Relaxed surfaces of Cs2HgIBr3 (P21/m)

Miller indices refer to the conventional cell with roughly a = 8.4 Å, b = 8.1 Å, c = 10.3 Å, beta = 108.3°. A slab's termination, or an adsorbate's site, needn't be the most stable one. Unless it was free, the lattice is the bulk crystal's, which may come from another functional.

A (10-1) slab (12 Br, 8 Cs, 4 Hg and 4 I atoms), relaxed in r2SCAN:
28
Lattice="7.9832 0 0 0 10.6687 0 0 0 28.5334" pbc="T T F"
I 1.996 5.946 8.523
Cs 1.996 9.75 8.474
Br 0.087 2.045 8.831
Br 3.905 2.045 8.831
Br 5.987 8.885 9.42
Cs 5.987 5.002 9.495
Hg 5.987 0.814 9.929
Hg 1.996 6.613 11.185
Cs 1.996 2.361 12.041
Br 1.996 9.144 12.043
Br 4.024 5.485 12.527
Br 7.951 5.485 12.527
I 5.987 1.635 12.612
Cs 5.987 8.509 13.161
Cs 1.996 6.856 15.372
I 1.996 3.061 15.922
Br 0.032 9.88 16.006
Br 3.96 9.88 16.006
Cs 5.987 2.335 16.492
Br 5.987 6.221 16.491
Hg 5.987 8.752 17.348
Hg 1.996 3.882 18.604
Cs 1.996 10.363 19.038
Br 1.996 6.48 19.113
Br 4.078 2.652 19.703
Br 7.896 2.652 19.703
I 5.987 9.42 20.01
Cs 5.987 5.615 20.059
